Relaxed structures from a DFT study of H2O adsorbed on Ir(111) precovered with 9.7 O per nm²

They can include metastable forms and reference structures, such as a clean host or a free molecule. Learned potentials proposed many of the starting structures, and made any amorphous part.

A slab (H2Ir96O11), relaxed in rev-vdW-DF2 with the first 64 atoms held:
109
Lattice="10.9144 0 0 -5.4572 9.4522 0 0 0 27.5" pbc="T T F"
Ir 1.364 0.788 6
Ir 4.093 0.788 6
Ir 6.822 0.788 6
Ir 9.55 0.788 6
Ir 0 3.151 6
Ir 2.729 3.151 6
Ir 5.457 3.151 6
Ir 8.186 3.151 6
Ir -1.364 5.514 6
Ir 1.364 5.514 6
Ir 4.093 5.514 6
Ir 6.822 5.514 6
Ir -2.729 7.877 6
Ir 0 7.877 6
Ir 2.729 7.877 6
Ir 5.457 7.877 6
Ir 0 0 8.228
Ir 2.729 0 8.228
Ir 5.457 0 8.228
Ir 8.186 0 8.228
Ir -1.364 2.363 8.228
Ir 1.364 2.363 8.228
Ir 4.093 2.363 8.228
Ir 6.822 2.363 8.228
Ir -2.729 4.726 8.228
Ir 0 4.726 8.228
Ir 2.729 4.726 8.228
Ir 5.457 4.726 8.228
Ir -4.093 7.089 8.228
Ir -1.364 7.089 8.228
Ir 1.364 7.089 8.228
Ir 4.093 7.089 8.228
Ir 0 1.575 10.456
Ir 2.729 1.575 10.456
Ir 5.457 1.575 10.456
Ir 8.186 1.575 10.456
Ir -1.364 3.938 10.456
Ir 1.364 3.938 10.456
Ir 4.093 3.938 10.456
Ir 6.822 3.938 10.456
Ir -2.729 6.301 10.456
Ir 0 6.301 10.456
Ir 2.729 6.301 10.456
Ir 5.457 6.301 10.456
Ir -4.093 8.665 10.456
Ir -1.364 8.665 10.456
Ir 1.364 8.665 10.456
Ir 4.093 8.665 10.456
Ir 1.364 0.788 12.684
Ir 4.093 0.788 12.684
Ir 6.822 0.788 12.684
Ir 9.55 0.788 12.684
Ir 0 3.151 12.684
Ir 2.729 3.151 12.684
Ir 5.457 3.151 12.684
Ir 8.186 3.151 12.684
Ir -1.364 5.514 12.684
Ir 1.364 5.514 12.684
Ir 4.093 5.514 12.684
Ir 6.822 5.514 12.684
Ir -2.729 7.877 12.684
Ir 0 7.877 12.684
Ir 2.729 7.877 12.684
Ir 5.457 7.877 12.684
Ir 0.023 0.01 14.915
Ir -1.362 2.367 14.852
Ir 1.341 2.363 14.917
Ir 4.104 2.373 14.897
Ir 6.838 2.366 14.922
Ir -2.71 4.739 14.914
Ir 2.712 4.714 14.883
Ir 5.459 4.715 14.931
Ir -1.362 7.065 14.905
Ir 1.385 7.077 14.876
Ir 4.097 7.086 14.935
Ir 6.807 7.083 14.888
Ir -0.014 9.447 14.89
Ir 2.727 9.45 14.914
Ir -2.72 9.451 14.914
Ir -0.001 4.727 14.972
Ir 2.755 1.542 17.092
Ir 5.461 1.561 17.106
Ir 6.789 3.878 17.132
Ir -1.349 8.739 17.136
Ir 1.37 8.679 17.071
Ir 3.999 8.665 17.137
Ir 0.005 1.539 17.195
Ir 8.141 1.524 17.16
Ir 4.122 3.863 17.161
Ir -1.381 3.971 17.21
Ir -2.649 6.298 17.184
Ir -0.031 6.328 17.18
Ir 2.734 6.342 17.164
Ir 5.479 6.282 17.185
Ir -4.032 8.747 17.168
Ir 1.39 3.908 17.252
O 4.085 5.467 18.436
O 6.869 5.471 18.421
O 1.363 5.582 18.446
O 5.455 7.942 18.362
O 9.495 0.742 18.468
O 2.801 3.012 18.473
O -0.035 3.117 18.472
O 8.111 3.091 18.457
O -2.675 7.93 18.463
O 0.051 8.013 18.463
O 5.499 1.468 19.374
H 5.565 0.516 19.607
H 6.333 1.886 19.675

A slab (H2Ir96O11), relaxed in rev-vdW-DF2 with the first 64 atoms held:
109
Lattice="10.9144 0 0 -5.4572 9.4522 0 0 0 27.5" pbc="T T F"
Ir 1.364 0.788 6
Ir 4.093 0.788 6
Ir 6.822 0.788 6
Ir 9.55 0.788 6
Ir 0 3.151 6
Ir 2.729 3.151 6
Ir 5.457 3.151 6
Ir 8.186 3.151 6
Ir -1.364 5.514 6
Ir 1.364 5.514 6
Ir 4.093 5.514 6
Ir 6.822 5.514 6
Ir -2.729 7.877 6
Ir 0 7.877 6
Ir 2.729 7.877 6
Ir 5.457 7.877 6
Ir 0 0 8.228
Ir 2.729 0 8.228
Ir 5.457 0 8.228
Ir 8.186 0 8.228
Ir -1.364 2.363 8.228
Ir 1.364 2.363 8.228
Ir 4.093 2.363 8.228
Ir 6.822 2.363 8.228
Ir -2.729 4.726 8.228
Ir 0 4.726 8.228
Ir 2.729 4.726 8.228
Ir 5.457 4.726 8.228
Ir -4.093 7.089 8.228
Ir -1.364 7.089 8.228
Ir 1.364 7.089 8.228
Ir 4.093 7.089 8.228
Ir 0 1.575 10.456
Ir 2.729 1.575 10.456
Ir 5.457 1.575 10.456
Ir 8.186 1.575 10.456
Ir -1.364 3.938 10.456
Ir 1.364 3.938 10.456
Ir 4.093 3.938 10.456
Ir 6.822 3.938 10.456
Ir -2.729 6.301 10.456
Ir 0 6.301 10.456
Ir 2.729 6.301 10.456
Ir 5.457 6.301 10.456
Ir -4.093 8.665 10.456
Ir -1.364 8.665 10.456
Ir 1.364 8.665 10.456
Ir 4.093 8.665 10.456
Ir 1.364 0.788 12.684
Ir 4.093 0.788 12.684
Ir 6.822 0.788 12.684
Ir 9.55 0.788 12.684
Ir 0 3.151 12.684
Ir 2.729 3.151 12.684
Ir 5.457 3.151 12.684
Ir 8.186 3.151 12.684
Ir -1.364 5.514 12.684
Ir 1.364 5.514 12.684
Ir 4.093 5.514 12.684
Ir 6.822 5.514 12.684
Ir -2.729 7.877 12.684
Ir 0 7.877 12.684
Ir 2.729 7.877 12.684
Ir 5.457 7.877 12.684
Ir 2.73 4.729 14.846
Ir 4.086 2.345 14.896
Ir -1.342 2.377 14.9
Ir 1.348 2.375 14.917
Ir 6.838 2.37 14.92
Ir -2.728 4.744 14.888
Ir 5.458 4.714 14.914
Ir -4.078 7.1 14.912
Ir -1.364 7.067 14.918
Ir 1.355 7.076 14.874
Ir 4.101 7.084 14.928
Ir -5.441 9.444 14.889
Ir -0.018 9.447 14.888
Ir 2.732 9.446 14.91
Ir 0.003 4.725 14.971
Ir -2.725 9.449 14.953
Ir 8.144 1.514 17.109
Ir 5.467 1.575 17.102
Ir 4.106 3.924 17.093
Ir 6.753 3.897 17.14
Ir 2.752 6.297 17.093
Ir 1.379 8.694 17.067
Ir -0.008 1.626 17.176
Ir 2.802 1.596 17.151
Ir -1.334 3.868 17.189
Ir 1.378 3.914 17.206
Ir 5.352 6.211 17.156
Ir 0.045 6.339 17.25
Ir 3.995 8.618 17.156
Ir -4.104 8.652 17.23
Ir -1.316 8.745 17.16
Ir -2.731 6.276 17.254
O 1.383 0.849 18.43
O 9.495 0.754 18.435
O 8.097 3.061 18.432
O 5.352 7.807 18.416
O 2.84 3.169 18.468
O -1.333 5.426 18.464
O 6.71 5.447 18.456
O 1.496 5.547 18.465
O -2.654 7.937 18.467
O 0.101 8.03 18.489
O 5.564 1.543 19.373
H 5.633 0.6 19.634
H 6.416 1.962 19.621

A slab (H2Ir96O11), relaxed in rev-vdW-DF2 with the first 64 atoms held:
109
Lattice="10.9144 0 0 -5.4572 9.4522 0 0 0 27.5" pbc="T T F"
Ir 1.364 0.788 6
Ir 4.093 0.788 6
Ir 6.822 0.788 6
Ir 9.55 0.788 6
Ir 0 3.151 6
Ir 2.729 3.151 6
Ir 5.457 3.151 6
Ir 8.186 3.151 6
Ir -1.364 5.514 6
Ir 1.364 5.514 6
Ir 4.093 5.514 6
Ir 6.822 5.514 6
Ir -2.729 7.877 6
Ir 0 7.877 6
Ir 2.729 7.877 6
Ir 5.457 7.877 6
Ir 0 0 8.228
Ir 2.729 0 8.228
Ir 5.457 0 8.228
Ir 8.186 0 8.228
Ir -1.364 2.363 8.228
Ir 1.364 2.363 8.228
Ir 4.093 2.363 8.228
Ir 6.822 2.363 8.228
Ir -2.729 4.726 8.228
Ir 0 4.726 8.228
Ir 2.729 4.726 8.228
Ir 5.457 4.726 8.228
Ir -4.093 7.089 8.228
Ir -1.364 7.089 8.228
Ir 1.364 7.089 8.228
Ir 4.093 7.089 8.228
Ir 0 1.575 10.456
Ir 2.729 1.575 10.456
Ir 5.457 1.575 10.456
Ir 8.186 1.575 10.456
Ir -1.364 3.938 10.456
Ir 1.364 3.938 10.456
Ir 4.093 3.938 10.456
Ir 6.822 3.938 10.456
Ir -2.729 6.301 10.456
Ir 0 6.301 10.456
Ir 2.729 6.301 10.456
Ir 5.457 6.301 10.456
Ir -4.093 8.665 10.456
Ir -1.364 8.665 10.456
Ir 1.364 8.665 10.456
Ir 4.093 8.665 10.456
Ir 1.364 0.788 12.684
Ir 4.093 0.788 12.684
Ir 6.822 0.788 12.684
Ir 9.55 0.788 12.684
Ir 0 3.151 12.684
Ir 2.729 3.151 12.684
Ir 5.457 3.151 12.684
Ir 8.186 3.151 12.684
Ir -1.364 5.514 12.684
Ir 1.364 5.514 12.684
Ir 4.093 5.514 12.684
Ir 6.822 5.514 12.684
Ir -2.729 7.877 12.684
Ir 0 7.877 12.684
Ir 2.729 7.877 12.684
Ir 5.457 7.877 12.684
Ir 0.002 0.001 14.847
Ir 5.457 0.002 14.858
Ir 1.368 2.359 14.918
Ir 4.112 2.375 14.914
Ir 6.819 2.362 14.942
Ir 9.537 2.357 14.886
Ir -2.724 4.724 14.851
Ir 0.005 4.719 14.922
Ir 2.728 4.728 14.857
Ir 5.455 4.72 14.946
Ir -1.361 7.085 14.92
Ir 1.384 7.102 14.913
Ir 4.091 7.087 14.943
Ir 6.81 7.082 14.883
Ir -2.724 9.445 14.924
Ir 2.726 9.445 14.947
Ir 2.633 1.515 17.149
Ir 0.027 1.577 17.105
Ir -1.34 3.952 17.116
Ir -0.094 6.243 17.144
Ir -2.702 6.3 17.105
Ir -4.076 8.678 17.107
Ir 5.441 1.597 17.196
Ir 8.208 1.583 17.206
Ir 1.3 3.876 17.16
Ir 4.104 3.892 17.199
Ir 6.803 3.927 17.184
Ir 2.717 6.327 17.195
Ir 5.482 6.314 17.209
Ir -1.436 8.604 17.173
Ir 1.376 8.617 17.199
Ir 4.082 8.652 17.188
O 4.03 0.757 18.419
O 9.649 0.818 18.443
O 2.678 3.092 18.435
O 8.239 3.213 18.443
O 1.305 5.485 18.415
O 6.92 5.544 18.447
O -0.049 7.815 18.439
O 6.804 0.762 18.459
O 4.076 5.489 18.459
O 5.533 7.944 18.451
O -0.286 3.65 20.076
H 0.184 4.454 20.358
H -1.169 3.706 20.48

A slab (H2Ir96O11), relaxed in rev-vdW-DF2 with the first 64 atoms held:
109
Lattice="10.9144 0 0 -5.4572 9.4522 0 0 0 27.5" pbc="T T F"
Ir 1.364 0.788 6
Ir 4.093 0.788 6
Ir 6.822 0.788 6
Ir 9.55 0.788 6
Ir 0 3.151 6
Ir 2.729 3.151 6
Ir 5.457 3.151 6
Ir 8.186 3.151 6
Ir -1.364 5.514 6
Ir 1.364 5.514 6
Ir 4.093 5.514 6
Ir 6.822 5.514 6
Ir -2.729 7.877 6
Ir 0 7.877 6
Ir 2.729 7.877 6
Ir 5.457 7.877 6
Ir 0 0 8.228
Ir 2.729 0 8.228
Ir 5.457 0 8.228
Ir 8.186 0 8.228
Ir -1.364 2.363 8.228
Ir 1.364 2.363 8.228
Ir 4.093 2.363 8.228
Ir 6.822 2.363 8.228
Ir -2.729 4.726 8.228
Ir 0 4.726 8.228
Ir 2.729 4.726 8.228
Ir 5.457 4.726 8.228
Ir -4.093 7.089 8.228
Ir -1.364 7.089 8.228
Ir 1.364 7.089 8.228
Ir 4.093 7.089 8.228
Ir 0 1.575 10.456
Ir 2.729 1.575 10.456
Ir 5.457 1.575 10.456
Ir 8.186 1.575 10.456
Ir -1.364 3.938 10.456
Ir 1.364 3.938 10.456
Ir 4.093 3.938 10.456
Ir 6.822 3.938 10.456
Ir -2.729 6.301 10.456
Ir 0 6.301 10.456
Ir 2.729 6.301 10.456
Ir 5.457 6.301 10.456
Ir -4.093 8.665 10.456
Ir -1.364 8.665 10.456
Ir 1.364 8.665 10.456
Ir 4.093 8.665 10.456
Ir 1.364 0.788 12.684
Ir 4.093 0.788 12.684
Ir 6.822 0.788 12.684
Ir 9.55 0.788 12.684
Ir 0 3.151 12.684
Ir 2.729 3.151 12.684
Ir 5.457 3.151 12.684
Ir 8.186 3.151 12.684
Ir -1.364 5.514 12.684
Ir 1.364 5.514 12.684
Ir 4.093 5.514 12.684
Ir 6.822 5.514 12.684
Ir -2.729 7.877 12.684
Ir 0 7.877 12.684
Ir 2.729 7.877 12.684
Ir 5.457 7.877 12.684
Ir 2.738 0.024 14.887
Ir 8.182 0.024 14.888
Ir -1.344 2.371 14.902
Ir 1.351 2.369 14.907
Ir 4.087 2.37 14.926
Ir 6.841 2.375 14.915
Ir -2.734 4.745 14.884
Ir -0.001 4.701 14.921
Ir 2.734 4.742 14.88
Ir 5.457 4.702 14.916
Ir -4.088 7.096 14.928
Ir -1.357 7.073 14.908
Ir 1.362 7.073 14.903
Ir 4.094 7.094 14.932
Ir 0.001 9.443 14.914
Ir 5.459 9.426 14.899
Ir 5.466 1.536 17.116
Ir 8.148 1.544 17.13
Ir 2.78 1.551 17.147
Ir 5.465 6.371 17.147
Ir -1.29 8.706 17.117
Ir 1.309 8.7 17.11
Ir 0.001 1.619 17.158
Ir -1.335 3.871 17.187
Ir 1.329 3.874 17.187
Ir 4.125 3.882 17.165
Ir 6.788 3.881 17.153
Ir -2.688 6.3 17.199
Ir 0.014 6.345 17.157
Ir 2.706 6.295 17.202
Ir -4.099 8.652 17.158
Ir 4.122 8.658 17.159
O 1.376 0.778 18.427
O 9.54 0.782 18.433
O -1.317 5.491 18.436
O 1.331 5.495 18.444
O 4.145 5.502 18.414
O 6.785 5.497 18.41
O -2.623 7.97 18.437
O 2.65 7.967 18.432
O 2.775 3.098 18.465
O 8.115 3.079 18.485
O 5.575 1.647 19.404
H 6.431 2.085 19.611
H 5.653 0.729 19.734

A slab (Ir96O10), relaxed in rev-vdW-DF2 with the first 64 atoms held:
106
Lattice="10.9144 0 0 -5.4572 9.4522 0 0 0 27.5" pbc="T T F"
Ir 1.364 0.788 6
Ir 4.093 0.788 6
Ir 6.822 0.788 6
Ir 9.55 0.788 6
Ir 0 3.151 6
Ir 2.729 3.151 6
Ir 5.457 3.151 6
Ir 8.186 3.151 6
Ir -1.364 5.514 6
Ir 1.364 5.514 6
Ir 4.093 5.514 6
Ir 6.822 5.514 6
Ir -2.729 7.877 6
Ir 0 7.877 6
Ir 2.729 7.877 6
Ir 5.457 7.877 6
Ir 0 0 8.228
Ir 2.729 0 8.228
Ir 5.457 0 8.228
Ir 8.186 0 8.228
Ir -1.364 2.363 8.228
Ir 1.364 2.363 8.228
Ir 4.093 2.363 8.228
Ir 6.822 2.363 8.228
Ir -2.729 4.726 8.228
Ir 0 4.726 8.228
Ir 2.729 4.726 8.228
Ir 5.457 4.726 8.228
Ir -4.093 7.089 8.228
Ir -1.364 7.089 8.228
Ir 1.364 7.089 8.228
Ir 4.093 7.089 8.228
Ir 0 1.575 10.456
Ir 2.729 1.575 10.456
Ir 5.457 1.575 10.456
Ir 8.186 1.575 10.456
Ir -1.364 3.938 10.456
Ir 1.364 3.938 10.456
Ir 4.093 3.938 10.456
Ir 6.822 3.938 10.456
Ir -2.729 6.301 10.456
Ir 0 6.301 10.456
Ir 2.729 6.301 10.456
Ir 5.457 6.301 10.456
Ir -4.093 8.665 10.456
Ir -1.364 8.665 10.456
Ir 1.364 8.665 10.456
Ir 4.093 8.665 10.456
Ir 1.364 0.788 12.684
Ir 4.093 0.788 12.684
Ir 6.822 0.788 12.684
Ir 9.55 0.788 12.684
Ir 0 3.151 12.684
Ir 2.729 3.151 12.684
Ir 5.457 3.151 12.684
Ir 8.186 3.151 12.684
Ir -1.364 5.514 12.684
Ir 1.364 5.514 12.684
Ir 4.093 5.514 12.684
Ir 6.822 5.514 12.684
Ir -2.729 7.877 12.684
Ir 0 7.877 12.684
Ir 2.729 7.877 12.684
Ir 5.457 7.877 12.684
Ir 2.729 4.729 14.849
Ir -1.344 2.376 14.906
Ir 1.346 2.375 14.918
Ir 4.077 2.351 14.876
Ir 6.842 2.372 14.907
Ir -2.728 4.743 14.893
Ir 5.46 4.716 14.916
Ir -4.079 7.101 14.911
Ir -1.364 7.068 14.922
Ir 1.353 7.078 14.88
Ir 4.1 7.086 14.928
Ir -5.442 9.446 14.891
Ir -0.016 9.443 14.877
Ir 2.734 9.448 14.913
Ir 0.005 4.723 14.954
Ir -2.726 9.449 14.953
Ir 5.456 1.574 17.049
Ir 8.115 1.523 17.134
Ir 4.111 3.914 17.094
Ir 2.754 6.298 17.094
Ir 1.368 8.705 17.078
Ir -0.009 1.628 17.174
Ir 2.812 1.596 17.159
Ir -1.327 3.877 17.185
Ir 1.379 3.915 17.202
Ir 6.75 3.875 17.162
Ir 5.35 6.207 17.156
Ir 0.041 6.335 17.246
Ir 3.988 8.619 17.158
Ir -4.101 8.651 17.231
Ir -1.311 8.756 17.18
Ir -2.73 6.276 17.252
O 9.492 0.759 18.423
O 1.384 0.851 18.425
O 8.136 3.084 18.421
O 6.708 5.442 18.449
O 5.351 7.807 18.411
O 2.834 3.172 18.469
O -1.333 5.433 18.465
O 1.496 5.545 18.46
O -2.656 7.934 18.466
O 0.097 8.004 18.472
